Relaxed structures from a DFT study of SiMe3(NHSiMe3) adsorbed on amorphous Si2N2O with 1.7 NH2, 3.4 OH and 3.4 NH per nm²

They can include metastable forms and reference structures, such as a clean host or a free molecule. Learned potentials proposed many of the starting structures, and made any amorphous part.

A slab (C6H43N39O18Si37), relaxed in r2SCAN+rVV10 with the first 43 atoms held:
143
Lattice="10.922 0 0 0.0679 10.7905 0 0 0 36" pbc="T T F"
H 0.708 9.594 5
H 10.115 7.177 5.79
N 0.896 10.101 5.853
H 7.609 5.787 5.981
H 4.85 7.588 6.139
H 3.106 3.447 6.18
H 0.412 4.178 6.151
H 6.426 8.573 6.28
H 3.903 5.499 6.486
H 7.761 3.693 6.649
O 9.733 1.228 6.785
H 4.053 0.94 6.923
N 7.094 8.241 6.956
Si 10.594 10.637 6.956
N 2.712 3.195 7.079
Si 4.576 6.609 7.206
Si 7.427 6.565 7.23
Si 10.137 7.73 7.165
N 9.49 9.339 7.226
N 7.232 0.273 7.261
Si 1.631 9.395 7.302
H 3.095 9.39 7.338
N 7.762 3.068 7.436
Si 1.142 3.917 7.402
H 6.286 0.528 7.525
Si 8.35 1.5 7.583
N 0.922 7.84 7.628
Si 3.59 1.934 7.909
Si 7.85 9.495 7.861
N 6.018 6.035 8.082
N 8.939 6.819 8.06
N 0.775 10.541 8.269
N 3.588 7.161 8.469
O 0.424 2.97 8.571
N 1.164 5.246 8.554
Si 1.85 6.815 8.665
O 4.874 2.335 8.835
O 2.588 1.441 9.069
Si 8.107 3.356 9.133
N 8.503 1.684 9.304
N 9.365 4.446 9.44
Si 9.002 6.091 9.548
Si 0.161 4.258 9.594
Si 1.456 0.443 9.607
N 7.651 9.658 9.615
Si 6.162 5.467 9.73
N 6.686 3.828 9.955
Si 3.834 7.179 10.185
Si 7.764 0.537 10.256
Si 5.568 2.564 10.289
O 10.335 6.604 10.297
N 2.102 7.257 10.347
O 2.447 10.038 10.268
N 7.524 6.309 10.388
O 4.796 5.894 10.499
N 0.426 1.043 10.882
N 6.267 1.109 10.973
O 4.392 8.387 11.122
Si 1.801 8.783 11.062
N 0.13 9.108 11.066
O 4.593 3.358 11.294
N 0.42 4.021 11.323
Si 7.957 9.214 11.33
N 8.796 10.732 11.538
Si 10.423 7.642 11.555
Si 10.464 10.614 11.675
Si 0.827 2.418 11.866
Si 8.002 6.415 12.03
N 8.823 7.916 11.976
N 2.446 2.223 12.323
N 6.638 9.344 12.438
Si 5.928 0.189 12.466
Si 3.674 3.369 12.595
Si 3.983 8.982 12.64
Si 10.748 5.076 12.714
N 0.362 6.749 12.713
N 2.307 8.689 12.709
N 8.984 5.158 12.761
N 4.313 10.687 12.764
O 3.178 4.817 13.093
O 10.896 2.149 13.263
N 6.867 6.451 13.283
O 10.727 10.469 13.302
Si 3.24 1.129 13.418
O 6.602 1.03 13.707
Si 6.437 8.094 13.708
Si 1.389 7.676 13.778
N 4.355 2.425 13.883
O 6.731 3.754 13.891
N 4.761 8.186 13.916
Si 7.704 5.057 13.98
Si 0.327 0.878 14.227
N 0.618 4.572 14.152
H 4.224 7.425 14.328
Si 6.001 2.382 14.39
N 2.01 0.687 14.525
Si 2.258 5.021 14.459
H 10.823 9.123 14.506
H 0.339 3.69 14.55
N 2.366 6.681 14.766
O 0.53 8.504 14.905
O 7.311 8.51 15.03
H 2.288 10.778 15.227
H 3.348 3.378 15.425
H 7.651 7.752 15.521
H 9.538 0.881 15.648
N 8.229 5.253 15.579
O 10.498 0.953 15.66
O 2.838 4.155 15.709
H 9.156 5.616 15.754
H 2.349 6.961 15.754
H 4.311 9.682 15.861
N 6.283 2.253 16.069
H 7.996 4.541 16.256
H 4.954 6.605 16.346
H 6.099 1.354 16.492
H 5.924 2.984 16.669
H 0.171 5.758 16.687
C 4.448 9.839 16.934
H 10.274 7.278 17.063
H 1.827 8.611 17.067
H 5.512 10.053 17.079
H 3.872 10.709 17.264
C 5.098 6.871 17.395
C 10.758 6.403 17.505
H 6.154 7.115 17.539
N 2.336 7.919 17.61
Si 4.009 8.305 17.908
H 4.876 5.981 17.989
H 10.018 5.856 18.095
H 2.585 4.84 18.246
Si 1.282 6.915 18.57
C 2.228 5.401 19.113
H 1.571 4.744 19.689
H 3.084 5.64 19.748
C 4.319 8.648 19.724
H 0.084 8.733 19.76
H 5.374 8.878 19.896
C 0.628 7.834 20.063
H 3.731 9.502 20.068
H 4.065 7.794 20.356
H 10.863 7.212 20.643
H 1.436 8.147 20.728

A slab (C6H43N39O18Si37), relaxed in r2SCAN+rVV10 with the first 43 atoms held:
143
Lattice="10.922 0 0 0.0679 10.7905 0 0 0 36" pbc="T T F"
H 0.708 9.594 5
H 10.115 7.177 5.79
N 0.896 10.101 5.853
H 7.609 5.787 5.981
H 4.85 7.588 6.139
H 3.106 3.447 6.18
H 0.412 4.178 6.151
H 6.426 8.573 6.28
H 3.903 5.499 6.486
H 7.761 3.693 6.649
O 9.733 1.228 6.785
H 4.053 0.94 6.923
N 7.094 8.241 6.956
Si 10.594 10.637 6.956
N 2.712 3.195 7.079
Si 4.576 6.609 7.206
Si 7.427 6.565 7.23
Si 10.137 7.73 7.165
N 9.49 9.339 7.226
N 7.232 0.273 7.261
Si 1.631 9.395 7.302
H 3.095 9.39 7.338
N 7.762 3.068 7.436
Si 1.142 3.917 7.402
H 6.286 0.528 7.525
Si 8.35 1.5 7.583
N 0.922 7.84 7.628
Si 3.59 1.934 7.909
Si 7.85 9.495 7.861
N 6.018 6.035 8.082
N 8.939 6.819 8.06
N 0.775 10.541 8.269
N 3.588 7.161 8.469
O 0.424 2.97 8.571
N 1.164 5.246 8.554
Si 1.85 6.815 8.665
O 4.874 2.335 8.835
O 2.588 1.441 9.069
Si 8.107 3.356 9.133
N 8.503 1.684 9.304
N 9.365 4.446 9.44
Si 9.002 6.091 9.548
Si 0.161 4.258 9.594
Si 1.459 0.439 9.608
N 7.654 9.657 9.61
Si 6.164 5.468 9.731
N 6.687 3.829 9.954
Si 3.836 7.176 10.186
Si 7.766 0.536 10.252
Si 5.568 2.565 10.289
O 10.341 6.606 10.285
N 2.104 7.255 10.346
O 2.455 10.037 10.271
N 7.521 6.312 10.395
O 4.795 5.889 10.499
N 0.433 1.038 10.886
N 6.265 1.105 10.961
O 4.396 8.376 11.131
Si 1.813 8.78 11.066
N 0.142 9.108 11.074
O 4.6 3.359 11.305
N 0.424 4.013 11.321
Si 7.962 9.211 11.32
Si 10.429 7.639 11.546
N 8.801 10.729 11.531
Si 10.466 10.612 11.68
Si 0.837 2.411 11.868
Si 8.002 6.424 12.041
N 8.832 7.918 11.967
N 2.456 2.218 12.328
N 6.639 9.338 12.418
Si 5.936 0.185 12.453
Si 3.679 3.367 12.605
N 8.98 5.15 12.734
Si 10.737 5.071 12.694
N 0.368 6.736 12.694
N 2.322 8.67 12.715
Si 3.999 8.971 12.655
N 4.324 10.68 12.766
O 3.16 4.807 13.113
O 10.915 2.14 13.269
N 6.911 6.476 13.341
O 10.72 10.467 13.31
Si 3.252 1.12 13.419
O 6.623 1.041 13.675
Si 6.463 8.131 13.732
Si 1.385 7.66 13.765
N 4.362 2.423 13.894
O 6.717 3.769 13.859
N 4.778 8.184 13.939
Si 7.729 5.043 13.982
Si 0.342 0.867 14.233
N 0.569 4.573 14.151
Si 6.017 2.382 14.371
H 4.252 7.418 14.352
N 2.024 0.658 14.517
H 0.3 3.674 14.52
Si 2.211 4.987 14.462
H 10.802 9.097 14.478
N 2.34 6.654 14.785
O 0.511 8.48 14.878
O 7.341 8.677 14.982
H 2.293 10.724 15.198
H 3.318 3.347 15.415
N 8.341 5.082 15.573
H 9.581 0.836 15.704
O 10.535 0.961 15.674
O 2.728 4.066 15.697
H 9.307 5.373 15.666
H 5.303 5.985 15.824
H 2.195 6.906 15.757
H 7.306 8.227 15.856
N 6.339 2.223 16.04
H 8.171 4.243 16.117
H 6.412 1.284 16.405
H 4.862 9.104 16.468
H 8.193 10.304 16.568
H 5.867 2.823 16.7
C 5.185 5.811 16.896
H 10.387 7.898 16.904
H 4.156 5.495 17.068
H 5.836 4.973 17.161
H 7.8 6.706 17.227
C 4.711 8.822 17.513
N 7.364 7.542 17.616
H 3.64 8.67 17.674
C 8.254 10.349 17.659
Si 5.67 7.276 17.943
H 8.993 0.234 17.953
C 10.212 7.976 17.979
H 7.317 10.77 18.034
H 5.014 9.662 18.145
H 10.354 6.989 18.429
H 0.06 8.638 18.384
Si 8.511 8.631 18.36
C 5.322 6.833 19.729
H 4.269 6.566 19.85
H 5.92 5.976 20.048
C 8.272 8.749 20.212
H 5.533 7.656 20.414
H 7.318 9.214 20.472
H 8.307 7.769 20.692
H 9.062 9.365 20.651

A slab (C6H43N39O18Si37), relaxed in r2SCAN+rVV10 with the first 43 atoms held:
143
Lattice="10.922 0 0 0.0679 10.7905 0 0 0 36" pbc="T T F"
H 0.708 9.594 5
H 10.115 7.177 5.79
N 0.896 10.101 5.853
H 7.609 5.787 5.981
H 4.85 7.588 6.139
H 3.106 3.447 6.18
H 0.412 4.178 6.151
H 6.426 8.573 6.28
H 3.903 5.499 6.486
H 7.761 3.693 6.649
O 9.733 1.228 6.785
H 4.053 0.94 6.923
N 7.094 8.241 6.956
Si 10.594 10.637 6.956
N 2.712 3.195 7.079
Si 4.576 6.609 7.206
Si 7.427 6.565 7.23
Si 10.137 7.73 7.165
N 9.49 9.339 7.226
N 7.232 0.273 7.261
Si 1.631 9.395 7.302
H 3.095 9.39 7.338
N 7.762 3.068 7.436
Si 1.142 3.917 7.402
H 6.286 0.528 7.525
Si 8.35 1.5 7.583
N 0.922 7.84 7.628
Si 3.59 1.934 7.909
Si 7.85 9.495 7.861
N 6.018 6.035 8.082
N 8.939 6.819 8.06
N 0.775 10.541 8.269
N 3.588 7.161 8.469
O 0.424 2.97 8.571
N 1.164 5.246 8.554
Si 1.85 6.815 8.665
O 4.874 2.335 8.835
O 2.588 1.441 9.069
Si 8.107 3.356 9.133
N 8.503 1.684 9.304
N 9.365 4.446 9.44
Si 9.002 6.091 9.548
Si 0.161 4.258 9.594
Si 1.459 0.439 9.608
N 7.654 9.656 9.61
Si 6.163 5.467 9.731
N 6.686 3.829 9.954
Si 3.836 7.176 10.186
Si 7.766 0.535 10.251
Si 5.568 2.565 10.289
O 10.341 6.606 10.285
N 2.105 7.255 10.346
O 2.455 10.037 10.271
N 7.521 6.312 10.395
O 4.795 5.888 10.499
N 0.433 1.038 10.886
N 6.265 1.105 10.96
O 4.396 8.376 11.132
Si 1.813 8.78 11.066
N 0.142 9.108 11.075
O 4.601 3.358 11.306
N 0.424 4.012 11.321
Si 7.962 9.211 11.32
Si 10.429 7.639 11.546
N 8.801 10.729 11.53
Si 10.466 10.612 11.68
Si 0.838 2.411 11.868
Si 8.002 6.424 12.041
N 8.833 7.918 11.968
N 2.457 2.217 12.329
N 6.64 9.338 12.419
Si 5.936 0.185 12.453
Si 3.68 3.366 12.606
N 8.98 5.15 12.735
Si 10.737 5.071 12.694
N 0.368 6.735 12.694
N 2.322 8.669 12.715
Si 3.999 8.97 12.655
N 4.325 10.679 12.767
O 3.161 4.806 13.114
O 10.915 2.14 13.269
N 6.91 6.476 13.34
O 10.719 10.468 13.31
Si 3.252 1.119 13.42
O 6.625 1.041 13.674
Si 6.463 8.131 13.733
Si 1.385 7.659 13.765
N 4.363 2.422 13.896
O 6.717 3.769 13.864
N 4.777 8.184 13.939
Si 7.728 5.044 13.983
Si 0.342 0.867 14.234
N 0.569 4.573 14.151
H 4.253 7.414 14.349
Si 6.018 2.381 14.372
N 2.024 0.657 14.517
H 0.299 3.675 14.52
Si 2.211 4.986 14.462
H 10.803 9.098 14.475
N 2.34 6.653 14.786
O 0.511 8.48 14.876
O 7.341 8.676 14.983
H 2.292 10.723 15.198
H 3.32 3.346 15.414
N 8.337 5.088 15.576
H 9.58 0.838 15.701
O 10.534 0.961 15.674
O 2.726 4.063 15.696
H 9.297 5.398 15.672
H 5.284 5.971 15.842
H 2.195 6.905 15.757
H 7.3 8.228 15.857
N 6.343 2.219 16.041
H 8.187 4.243 16.114
H 6.417 1.281 16.407
H 4.849 9.098 16.47
H 8.191 10.298 16.591
H 5.873 2.819 16.703
C 5.164 5.806 16.916
H 10.373 7.886 16.867
H 4.133 5.497 17.09
H 5.811 4.967 17.189
H 7.774 6.695 17.207
C 4.702 8.822 17.518
N 7.352 7.531 17.611
H 3.631 8.676 17.686
C 8.266 10.329 17.682
C 10.205 7.931 17.945
H 9.015 0.204 17.972
Si 5.659 7.276 17.951
H 5.012 9.664 18.143
H 7.337 10.755 18.073
H 10.332 6.927 18.362
H 0.067 8.566 18.367
Si 8.517 8.599 18.357
C 5.323 6.845 19.741
H 4.27 6.578 19.87
H 5.922 5.989 20.062
C 8.306 8.69 20.215
H 5.537 7.671 20.421
H 7.363 9.163 20.498
H 8.335 7.701 20.677
H 9.111 9.287 20.65

A slab (C6H43N39O18Si37), relaxed in r2SCAN+rVV10 with the first 43 atoms held:
143
Lattice="10.922 0 0 0.0679 10.7905 0 0 0 36" pbc="T T F"
H 0.708 9.594 5
H 10.115 7.177 5.79
N 0.896 10.101 5.853
H 7.609 5.787 5.981
H 4.85 7.588 6.139
H 3.106 3.447 6.18
H 0.412 4.178 6.151
H 6.426 8.573 6.28
H 3.903 5.499 6.486
H 7.761 3.693 6.649
O 9.733 1.228 6.785
H 4.053 0.94 6.923
N 7.094 8.241 6.956
Si 10.594 10.637 6.956
N 2.712 3.195 7.079
Si 4.576 6.609 7.206
Si 7.427 6.565 7.23
Si 10.137 7.73 7.165
N 9.49 9.339 7.226
N 7.232 0.273 7.261
Si 1.631 9.395 7.302
H 3.095 9.39 7.338
N 7.762 3.068 7.436
Si 1.142 3.917 7.402
H 6.286 0.528 7.525
Si 8.35 1.5 7.583
N 0.922 7.84 7.628
Si 3.59 1.934 7.909
Si 7.85 9.495 7.861
N 6.018 6.035 8.082
N 8.939 6.819 8.06
N 0.775 10.541 8.269
N 3.588 7.161 8.469
O 0.424 2.97 8.571
N 1.164 5.246 8.554
Si 1.85 6.815 8.665
O 4.874 2.335 8.835
O 2.588 1.441 9.069
Si 8.107 3.356 9.133
N 8.503 1.684 9.304
N 9.365 4.446 9.44
Si 9.002 6.091 9.548
Si 0.161 4.258 9.594
Si 1.456 0.443 9.607
N 7.652 9.659 9.616
Si 6.163 5.468 9.731
N 6.686 3.829 9.954
Si 3.835 7.181 10.185
Si 7.764 0.538 10.257
Si 5.566 2.565 10.29
O 10.337 6.607 10.29
N 2.103 7.258 10.346
O 2.449 10.039 10.267
N 7.524 6.309 10.391
O 4.798 5.896 10.501
N 0.427 1.044 10.882
N 6.267 1.11 10.974
O 4.394 8.389 11.122
Si 1.804 8.784 11.06
N 0.133 9.11 11.069
O 4.592 3.362 11.295
N 0.422 4.02 11.321
Si 7.958 9.215 11.331
N 8.798 10.733 11.538
Si 10.426 7.641 11.55
Si 10.465 10.616 11.676
Si 0.829 2.418 11.866
Si 8.006 6.417 12.033
N 8.828 7.917 11.975
N 2.447 2.223 12.323
N 6.641 9.344 12.441
Si 5.929 0.191 12.469
Si 3.673 3.372 12.597
Si 3.988 8.981 12.642
Si 10.751 5.072 12.71
N 0.368 6.742 12.7
N 2.311 8.687 12.708
N 8.988 5.157 12.759
N 4.314 10.688 12.768
O 3.174 4.819 13.099
O 10.892 2.152 13.259
N 6.88 6.456 13.295
O 10.731 10.475 13.304
Si 3.243 1.132 13.421
O 6.604 1.033 13.708
Si 6.442 8.098 13.716
Si 1.389 7.67 13.765
N 4.358 2.428 13.883
O 6.729 3.759 13.876
N 4.765 8.182 13.916
Si 7.711 5.053 13.98
N 0.617 4.572 14.15
Si 0.326 0.887 14.23
H 4.229 7.426 14.338
Si 6.005 2.388 14.387
N 2.008 0.705 14.53
Si 2.254 5.017 14.467
H 10.824 9.129 14.464
H 0.32 3.709 14.576
N 2.361 6.683 14.771
O 0.506 8.492 14.878
O 7.308 8.528 15.038
H 2.231 0.071 15.288
H 3.353 3.381 15.429
H 7.657 7.786 15.544
N 8.24 5.22 15.585
H 9.544 0.865 15.668
O 10.502 0.958 15.664
O 2.838 4.154 15.714
H 9.179 5.554 15.754
H 2.297 6.959 15.752
H 4.314 9.796 15.771
N 6.299 2.276 16.065
H 8.014 4.48 16.235
H 6.126 1.379 16.496
H 0.072 6.217 16.47
H 4.709 6.773 16.555
H 5.934 3.007 16.66
H 1.784 8.886 16.681
C 4.438 10.019 16.834
H 5.517 10.104 16.999
H 3.903 0.189 17.073
H 9.944 9.009 17.135
C 0.279 6.062 17.532
N 2.091 8.427 17.534
H 1.084 5.324 17.601
C 4.745 7.072 17.605
H 5.796 7.199 17.88
Si 3.771 8.644 17.916
H 10.311 5.629 17.999
H 4.343 6.242 18.193
C 10.182 8.837 18.188
Si 0.731 7.694 18.333
H 10.381 9.808 18.646
H 9.298 8.409 18.668
C 4.036 9.14 19.7
H 5.082 9.427 19.841
H 3.416 9.998 19.971
C 1.144 7.366 20.126
H 2.002 6.699 20.232
H 3.822 8.334 20.402
H 0.293 6.877 20.607
H 1.358 8.283 20.677
